Relaxed structures from a DFT study of Hg on Cd's site at the intrinsic stacking fault on (111) in CdTe (F-43m)

They can include metastable forms and reference structures, such as a clean host or a free molecule. Learned potentials proposed many of the starting structures, and made any amorphous part.

A guest at one site (Cd59HgTe60), relaxed in r2SCAN:
120
Lattice="13.9106 -8.0313 0 0 16.0625 0 0 0 18.9464" pbc="T T T"
Te 6.955 -4.016 2.831
Te 11.591 -4.015 2.831
Te -0.001 0 2.832
Te 4.636 0 2.832
Te 9.273 0 2.832
Te 2.317 4.016 2.832
Te 6.955 4.016 2.832
Te 11.592 4.016 2.831
Te -0.001 8.032 2.831
Te 4.636 8.032 2.832
Te 9.273 8.032 2.831
Te 2.318 12.047 2.831
Cd 9.273 -5.354 3.777
Cd 2.318 -1.339 3.777
Cd 6.955 -1.339 3.777
Cd 11.592 -1.338 3.777
Cd -0.001 2.677 3.777
Cd 4.636 2.677 3.777
Cd 9.274 2.677 3.777
Cd 2.317 6.693 3.777
Cd 6.955 6.693 3.777
Cd 11.591 6.693 3.777
Cd -0.001 10.709 3.777
Cd 4.636 10.709 3.777
Te 9.273 -5.354 6.617
Te 2.318 -1.338 6.617
Te 6.955 -1.339 6.617
Te 11.592 -1.338 6.617
Te -0.001 2.677 6.617
Te 4.636 2.677 6.617
Te 9.273 2.677 6.617
Te 2.318 6.693 6.617
Te 6.955 6.693 6.617
Te 11.592 6.693 6.617
Te 0 10.708 6.617
Te 4.636 10.709 6.617
Cd 11.591 -6.693 7.567
Cd 4.636 -2.677 7.567
Cd 9.273 -2.677 7.567
Cd 2.319 1.339 7.565
Cd 6.954 1.339 7.565
Cd 11.592 1.339 7.567
Cd -0.001 5.354 7.567
Cd 4.636 5.353 7.565
Cd 9.273 5.354 7.567
Cd 2.318 9.37 7.567
Cd 6.955 9.37 7.567
Cd -0.001 13.386 7.567
Te 11.592 -6.693 10.412
Te 4.636 -2.677 10.411
Te 9.273 -2.677 10.412
Te 2.314 1.336 10.41
Te 6.959 1.336 10.41
Te 11.591 1.339 10.412
Te -0.001 5.354 10.411
Te 4.636 5.359 10.41
Te 9.273 5.354 10.411
Te 2.318 9.37 10.412
Te 6.954 9.37 10.411
Te -0.001 13.386 10.411
Cd 9.273 -5.354 11.362
Cd 2.319 -1.339 11.363
Cd 6.953 -1.339 11.363
Cd 11.592 -1.339 11.362
Cd 0 2.678 11.363
Hg 4.636 2.677 11.374
Cd 9.273 2.678 11.363
Cd 2.317 6.692 11.363
Cd 6.955 6.692 11.363
Cd 11.591 6.693 11.362
Cd 0 10.709 11.362
Cd 4.636 10.709 11.362
Te 9.273 -5.354 14.206
Te 2.318 -1.339 14.207
Te 6.954 -1.339 14.207
Te 11.591 -1.338 14.207
Te -0.001 2.678 14.207
Te 4.636 2.677 14.222
Te 9.273 2.678 14.207
Te 2.317 6.693 14.207
Te 6.955 6.693 14.207
Te 11.591 6.693 14.207
Te -0.001 10.708 14.206
Te 4.636 10.709 14.207
Cd 11.591 -6.693 15.153
Cd 4.636 -2.677 15.154
Cd 9.273 -2.677 15.153
Cd 2.314 1.336 15.154
Cd 6.958 1.336 15.154
Cd 11.592 1.339 15.153
Cd -0.001 5.354 15.154
Cd 4.636 5.359 15.154
Cd 9.273 5.354 15.154
Cd 2.318 9.37 15.153
Cd 6.955 9.37 15.153
Cd -0.001 13.385 15.153
Te 11.591 -6.693 17.993
Te 4.636 -2.677 17.994
Te 9.273 -2.677 17.993
Te 2.317 1.338 17.995
Te 6.955 1.339 17.995
Te 11.591 1.339 17.993
Te -0.001 5.354 17.994
Te 4.636 5.355 17.995
Te 9.273 5.354 17.994
Te 2.318 9.37 17.993
Te 6.954 9.37 17.993
Te -0.001 13.386 17.993
Cd 13.909 -8.031 18.939
Cd 6.955 -4.016 18.938
Cd 11.591 -4.016 18.938
Cd 4.636 0 18.939
Cd 9.274 0 18.939
Cd 2.317 4.016 18.939
Cd 6.955 4.016 18.939
Cd 11.592 4.016 18.939
Cd -0.001 8.032 18.938
Cd 4.636 8.032 18.939
Cd 9.273 8.032 18.938
Cd 2.317 12.047 18.938

A guest at one site (Cd59HgTe60), relaxed in r2SCAN:
120
Lattice="13.9106 -8.0313 0 0 16.0625 0 0 0 18.9464" pbc="T T T"
Te 6.955 -4.015 2.832
Te 11.592 -4.015 2.832
Te -0.001 0 2.831
Te 4.637 0 2.831
Te 9.273 0 2.832
Te 2.318 4.016 2.831
Te 6.955 4.016 2.832
Te 11.592 4.016 2.832
Te -0.001 8.031 2.832
Te 4.637 8.031 2.832
Te 9.273 8.032 2.831
Te 2.318 12.046 2.831
Cd 9.273 -5.354 3.777
Cd 2.318 -1.338 3.775
Cd 6.955 -1.338 3.777
Cd 11.591 -1.338 3.777
Cd 0.001 2.676 3.774
Cd 4.636 2.677 3.775
Cd 9.274 2.678 3.777
Cd 2.318 6.693 3.777
Cd 6.955 6.693 3.777
Cd 11.592 6.693 3.776
Cd 0 10.708 3.777
Cd 4.636 10.708 3.777
Te 9.273 -5.354 6.617
Te 13.903 -5.35 6.614
Te 6.955 -1.338 6.617
Te 11.592 -1.338 6.617
Te 4.643 2.681 6.614
Te 9.273 2.678 6.617
Te 2.318 6.693 6.617
Te 6.955 6.693 6.617
Te 11.591 6.693 6.617
Te -0.001 10.708 6.617
Te 4.636 10.708 6.617
Te 2.318 14.716 6.614
Cd 4.638 -2.677 7.568
Cd 9.273 -2.677 7.568
Hg 2.317 1.339 7.564
Cd 6.956 1.337 7.569
Cd 11.592 1.339 7.567
Cd 0.001 5.356 7.569
Cd 4.636 5.356 7.569
Cd 9.273 5.355 7.567
Cd 13.908 5.354 7.568
Cd 2.318 9.37 7.567
Cd 6.955 9.37 7.567
Cd 11.591 9.368 7.569
Te 11.591 -6.693 10.413
Te 4.637 -2.677 10.412
Te 9.273 -2.677 10.412
Te 2.318 1.339 10.418
Te 6.955 1.338 10.412
Te 11.592 1.339 10.412
Te 0 5.355 10.413
Te 4.636 5.355 10.412
Te 9.273 5.354 10.412
Te 2.318 9.37 10.412
Te 6.955 9.37 10.412
Te -0.001 13.386 10.412
Cd 9.273 -5.354 11.363
Cd 13.909 -5.353 11.362
Cd 2.318 -1.34 11.362
Cd 6.955 -1.338 11.363
Cd 11.591 -1.338 11.363
Cd 4.637 2.678 11.362
Cd 9.273 2.677 11.363
Cd 2.318 6.693 11.363
Cd 6.955 6.693 11.363
Cd 11.591 6.693 11.363
Cd -0.001 10.709 11.363
Cd 4.636 10.709 11.362
Te 9.273 -5.354 14.207
Te 2.318 -1.338 14.207
Te 6.955 -1.338 14.208
Te 11.591 -1.338 14.207
Te -0.001 2.677 14.207
Te 4.636 2.677 14.207
Te 9.273 2.677 14.207
Te 2.318 6.693 14.208
Te 6.955 6.693 14.207
Te 11.592 6.693 14.207
Te -0.001 10.708 14.207
Te 4.636 10.709 14.207
Cd 11.591 -6.692 15.153
Cd 4.636 -2.677 15.153
Cd 9.273 -2.677 15.153
Cd 2.318 1.339 15.153
Cd 6.955 1.339 15.153
Cd 11.591 1.339 15.153
Cd -0.001 5.354 15.153
Cd 4.637 5.354 15.153
Cd 9.273 5.354 15.153
Cd 2.318 9.37 15.153
Cd 6.955 9.37 15.153
Cd -0.001 13.386 15.153
Te 11.591 -6.692 17.993
Te 4.636 -2.677 17.993
Te 9.273 -2.677 17.993
Te 2.318 1.339 17.993
Te 6.955 1.339 17.993
Te 11.592 1.339 17.993
Te -0.001 5.354 17.993
Te 4.637 5.354 17.993
Te 9.273 5.355 17.993
Te 2.318 9.37 17.993
Te 6.955 9.37 17.993
Te 0 13.385 17.993
Cd 6.955 -4.015 18.939
Cd 11.591 -4.015 18.939
Cd -0.001 0 18.938
Cd 4.637 0 18.938
Cd 9.273 0 18.939
Cd 2.318 4.016 18.938
Cd 6.955 4.016 18.939
Cd 11.592 4.016 18.939
Cd -0.001 8.031 18.939
Cd 4.636 8.031 18.939
Cd 9.273 8.032 18.939
Cd 2.318 12.047 18.938

A guest at one site (Cd59HgTe60), relaxed in r2SCAN:
120
Lattice="13.9106 -8.0313 0 0 16.0625 0 0 0 18.9464" pbc="T T T"
Te 13.909 -8.031 2.833
Te 6.954 -4.015 2.832
Te 11.591 -4.016 2.832
Te 4.636 0 2.834
Te 9.273 0 2.831
Te 13.909 0.001 2.831
Te 2.317 4.017 2.834
Te 6.954 4.016 2.831
Te 11.59 4.016 2.831
Te 4.635 8.032 2.831
Te 9.272 8.031 2.831
Te 2.317 12.048 2.832
Cd 9.273 -5.354 3.777
Cd 13.909 -5.354 3.778
Cd 2.317 -1.338 3.778
Cd 6.955 -1.339 3.778
Cd 11.591 -1.338 3.777
Cd 4.636 2.678 3.778
Cd 9.272 2.677 3.776
Cd 13.909 2.678 3.777
Cd 2.317 6.694 3.778
Cd 6.954 6.693 3.777
Cd 11.59 6.693 3.777
Cd 4.635 10.709 3.777
Te 9.272 -5.354 6.617
Te 13.909 -5.354 6.618
Te 2.317 -1.339 6.618
Te 6.954 -1.338 6.618
Te 11.591 -1.338 6.617
Te 4.636 2.677 6.618
Te 9.272 2.677 6.617
Te 13.909 2.677 6.617
Te 2.317 6.693 6.618
Te 6.954 6.693 6.617
Te 11.591 6.693 6.617
Te 4.635 10.709 6.617
Cd 11.59 -6.692 7.567
Cd 4.636 -2.677 7.567
Cd 9.273 -2.677 7.567
Cd 13.909 -2.676 7.567
Cd 2.317 1.339 7.567
Cd 6.954 1.339 7.567
Cd 11.591 1.339 7.567
Cd 4.636 5.355 7.567
Cd 9.272 5.354 7.567
Cd 13.909 5.354 7.567
Cd 2.317 9.37 7.567
Cd 6.954 9.37 7.567
Te 11.59 -6.693 10.412
Te 4.635 -2.677 10.412
Te 9.272 -2.677 10.412
Te 13.909 -2.677 10.412
Te 2.317 1.338 10.412
Te 6.954 1.339 10.412
Te 11.591 1.339 10.412
Te 4.635 5.355 10.412
Te 9.272 5.354 10.411
Te 13.909 5.354 10.411
Te 2.317 9.37 10.412
Te 6.954 9.37 10.412
Cd 9.272 -5.354 11.362
Cd 2.317 -1.337 11.361
Cd 6.954 -1.339 11.362
Cd 11.591 -1.338 11.363
Cd 0 2.676 11.361
Cd 4.634 2.677 11.361
Cd 9.272 2.677 11.362
Cd 13.909 2.677 11.362
Cd 2.317 6.693 11.362
Cd 6.954 6.693 11.363
Cd 11.59 6.693 11.362
Cd 4.636 10.708 11.363
Te 9.273 -5.354 14.207
Te 13.905 -5.352 14.205
Te 6.954 -1.339 14.206
Te 11.591 -1.339 14.207
Te 4.64 2.679 14.205
Te 9.272 2.677 14.207
Te 2.317 6.693 14.207
Te 6.954 6.693 14.207
Te 11.591 6.693 14.206
Te -0.001 10.709 14.207
Te 4.635 10.709 14.207
Te 2.317 14.72 14.205
Cd 4.637 -2.676 15.154
Cd 9.273 -2.677 15.153
Hg 2.317 1.339 15.165
Cd 6.954 1.337 15.154
Cd 11.591 1.339 15.152
Cd 0 5.355 15.154
Cd 4.634 5.354 15.153
Cd 9.272 5.355 15.153
Cd 13.909 5.355 15.154
Cd 2.317 9.37 15.153
Cd 6.954 9.37 15.152
Cd 11.591 9.368 15.154
Te 11.59 -6.693 17.993
Te 4.635 -2.678 17.993
Te 9.272 -2.677 17.993
Te 13.908 -2.676 17.993
Te 2.318 1.34 18.009
Te 6.955 1.339 17.993
Te 11.591 1.339 17.993
Te 4.636 5.355 17.993
Te 9.272 5.354 17.993
Te 13.909 5.355 17.993
Te 2.317 9.37 17.993
Te 6.954 9.37 17.993
Cd 6.954 -4.015 18.939
Cd 11.59 -4.016 18.939
Cd 4.64 -0.003 18.94
Cd 9.273 0 18.939
Cd 2.317 4.021 18.941
Cd 6.953 4.016 18.939
Cd 11.59 4.016 18.938
Cd -0.001 8.032 18.939
Cd 4.636 8.032 18.939
Cd 9.272 8.031 18.938
Cd 13.907 8.03 18.94
Cd 2.316 12.047 18.939

A guest at one site (Cd59HgTe60), relaxed in r2SCAN:
120
Lattice="13.9106 -8.0313 0 0 16.0625 0 0 0 18.9464" pbc="T T T"
Te 6.955 -4.016 2.831
Te 11.592 -4.015 2.831
Te 0 0 2.831
Te 4.637 -0.008 2.829
Te 9.274 0 2.831
Te 2.311 4.02 2.829
Te 6.962 4.02 2.829
Te 11.592 4.016 2.831
Te 0 8.031 2.831
Te 4.637 8.032 2.831
Te 9.274 8.032 2.831
Te 2.318 12.047 2.831
Cd 9.274 -5.354 3.776
Cd 2.317 -1.338 3.778
Cd 6.957 -1.338 3.778
Cd 11.592 -1.338 3.777
Cd -0.001 2.675 3.778
Hg 4.636 2.677 3.776
Cd 9.275 2.676 3.778
Cd 2.32 6.695 3.778
Cd 6.955 6.694 3.778
Cd 11.592 6.693 3.777
Cd 0 10.708 3.776
Cd 4.637 10.709 3.777
Te 9.274 -5.354 6.617
Te 2.318 -1.338 6.617
Te 6.955 -1.339 6.617
Te 11.592 -1.338 6.617
Te -0.001 2.677 6.617
Te 4.637 2.677 6.625
Te 9.274 2.677 6.617
Te 2.318 6.693 6.618
Te 6.955 6.693 6.617
Te 11.592 6.693 6.617
Te 0 10.709 6.617
Te 4.637 10.709 6.617
Cd 11.592 -6.693 7.567
Cd 4.637 -2.677 7.567
Cd 9.274 -2.677 7.567
Cd 2.317 1.338 7.567
Cd 6.957 1.338 7.567
Cd 11.593 1.339 7.567
Cd 0 5.355 7.567
Cd 4.637 5.356 7.567
Cd 9.274 5.355 7.567
Cd 2.318 9.37 7.567
Cd 6.955 9.371 7.567
Cd 0 13.385 7.567
Te 11.592 -6.692 10.412
Te 4.637 -2.677 10.412
Te 9.274 -2.677 10.412
Te 2.318 1.339 10.412
Te 6.955 1.339 10.412
Te 11.592 1.339 10.412
Te 0 5.354 10.412
Te 4.637 5.355 10.412
Te 9.274 5.354 10.412
Te 2.318 9.37 10.412
Te 6.955 9.37 10.412
Te 0 13.386 10.412
Cd 9.273 -5.354 11.363
Cd 2.318 -1.338 11.363
Cd 6.955 -1.338 11.363
Cd 11.592 -1.338 11.362
Cd 0 2.677 11.363
Cd 4.636 2.677 11.363
Cd 9.274 2.677 11.363
Cd 2.318 6.693 11.363
Cd 6.955 6.693 11.363
Cd 11.592 6.693 11.362
Cd 0 10.709 11.363
Cd 4.637 10.709 11.362
Te 9.273 -5.354 14.207
Te 2.318 -1.339 14.207
Te 6.955 -1.338 14.207
Te 11.592 -1.338 14.207
Te 0 2.678 14.207
Te 4.637 2.677 14.207
Te 9.274 2.678 14.207
Te 2.318 6.693 14.207
Te 6.955 6.693 14.207
Te 11.592 6.693 14.207
Te 0 10.709 14.207
Te 4.637 10.708 14.207
Cd 11.592 -6.692 15.153
Cd 4.637 -2.677 15.153
Cd 9.273 -2.677 15.153
Cd 2.318 1.339 15.152
Cd 6.955 1.339 15.153
Cd 11.592 1.339 15.153
Cd -0.001 5.355 15.153
Cd 4.637 5.355 15.153
Cd 9.274 5.355 15.153
Cd 2.318 9.37 15.153
Cd 6.955 9.37 15.153
Cd 0 13.386 15.153
Te 11.592 -6.692 17.993
Te 4.637 -2.677 17.993
Te 9.273 -2.677 17.993
Te 2.318 1.338 17.992
Te 6.955 1.339 17.993
Te 11.592 1.339 17.993
Te 0 5.354 17.993
Te 4.637 5.355 17.993
Te 9.274 5.354 17.993
Te 2.318 9.37 17.993
Te 6.955 9.37 17.993
Te 0 13.386 17.993
Cd 6.955 -4.016 18.938
Cd 11.592 -4.015 18.938
Cd 0 0 18.938
Cd 4.637 0.001 18.937
Cd 9.274 0 18.939
Cd 2.32 4.015 18.937
Cd 6.954 4.015 18.937
Cd 11.592 4.016 18.938
Cd 0 8.031 18.938
Cd 4.637 8.031 18.939
Cd 9.274 8.031 18.938
Cd 2.319 12.047 18.938

A guest at one site (Cd59HgTe60), relaxed in r2SCAN:
120
Lattice="13.9106 -8.0313 0 0 16.0625 0 0 0 18.9464" pbc="T T T"
Te 6.954 -4.016 2.831
Te 11.591 -4.015 2.832
Te -0.001 0 2.84
Te 4.636 0 2.832
Te 9.273 0 2.831
Te 2.317 4.016 2.832
Te 6.954 4.016 2.831
Te 11.591 4.015 2.832
Te -0.001 8.032 2.831
Te 4.636 8.031 2.831
Te 9.272 8.031 2.832
Te 2.318 12.047 2.832
Cd 9.273 -5.354 3.777
Cd 2.319 -1.34 3.777
Cd 6.955 -1.339 3.777
Cd 11.591 -1.338 3.777
Cd -0.001 2.679 3.777
Cd 4.636 2.677 3.777
Cd 9.272 2.677 3.777
Cd 2.317 6.693 3.777
Cd 6.954 6.693 3.777
Cd 11.589 6.692 3.777
Cd -0.001 10.709 3.777
Cd 4.636 10.708 3.777
Te 9.273 -5.354 6.617
Te 2.318 -1.339 6.618
Te 6.954 -1.338 6.617
Te 11.591 -1.338 6.617
Te -0.001 2.677 6.618
Te 4.636 2.677 6.617
Te 9.273 2.677 6.617
Te 2.317 6.693 6.617
Te 6.954 6.693 6.617
Te 11.591 6.693 6.618
Te -0.001 10.709 6.617
Te 4.636 10.708 6.617
Cd 11.591 -6.693 7.567
Cd 4.636 -2.677 7.567
Cd 9.273 -2.677 7.567
Cd 2.317 1.339 7.567
Cd 6.954 1.339 7.567
Cd 11.591 1.339 7.567
Cd -0.001 5.355 7.567
Cd 4.636 5.354 7.567
Cd 9.272 5.354 7.567
Cd 2.317 9.37 7.567
Cd 6.954 9.37 7.567
Cd -0.001 13.386 7.567
Te 11.591 -6.693 10.412
Te 4.636 -2.677 10.412
Te 9.273 -2.677 10.412
Te 2.318 1.339 10.412
Te 6.954 1.339 10.412
Te 11.591 1.339 10.412
Te -0.001 5.355 10.412
Te 4.636 5.354 10.412
Te 9.272 5.354 10.412
Te 2.317 9.37 10.412
Te 6.954 9.37 10.412
Te -0.001 13.385 10.412
Cd 9.272 -5.354 11.362
Cd 2.317 -1.339 11.362
Cd 6.954 -1.338 11.362
Cd 11.591 -1.338 11.362
Cd -0.001 2.677 11.362
Cd 4.636 2.677 11.362
Cd 9.273 2.677 11.363
Cd 2.317 6.693 11.363
Cd 6.954 6.693 11.362
Cd 11.591 6.693 11.362
Cd -0.001 10.708 11.362
Cd 4.636 10.708 11.362
Te 9.272 -5.354 14.207
Te 2.317 -1.339 14.206
Te 6.954 -1.338 14.207
Te 11.591 -1.339 14.207
Te -0.001 2.677 14.206
Te 4.636 2.677 14.207
Te 9.273 2.677 14.207
Te 2.317 6.692 14.207
Te 6.954 6.693 14.207
Te 11.591 6.692 14.206
Te -0.001 10.708 14.207
Te 4.635 10.708 14.207
Cd 11.592 -6.693 15.151
Cd 4.636 -2.677 15.153
Cd 9.272 -2.677 15.153
Cd 2.316 1.338 15.151
Cd 6.954 1.339 15.153
Cd 11.591 1.338 15.153
Cd -0.001 5.354 15.153
Cd 4.636 5.354 15.153
Cd 9.272 5.354 15.153
Cd 2.317 9.37 15.153
Cd 6.954 9.37 15.153
Cd -0.001 13.387 15.151
Te 11.584 -6.689 17.99
Te 4.636 -2.677 17.993
Te 9.272 -2.677 17.993
Te 2.324 1.342 17.991
Te 6.954 1.339 17.993
Te 11.591 1.338 17.993
Te -0.001 5.355 17.993
Te 4.636 5.354 17.993
Te 9.272 5.354 17.993
Te 2.317 9.37 17.993
Te 6.954 9.37 17.993
Te -0.001 13.378 17.99
Cd 6.954 -4.016 18.938
Cd 11.592 -4.014 18.94
Hg -0.001 0 18.939
Cd 4.636 -0.002 18.94
Cd 9.273 0 18.938
Cd 2.316 4.017 18.94
Cd 6.954 4.016 18.939
Cd 11.589 4.016 18.94
Cd -0.001 8.031 18.939
Cd 4.636 8.031 18.938
Cd 9.272 8.03 18.94
Cd 2.319 12.047 18.94
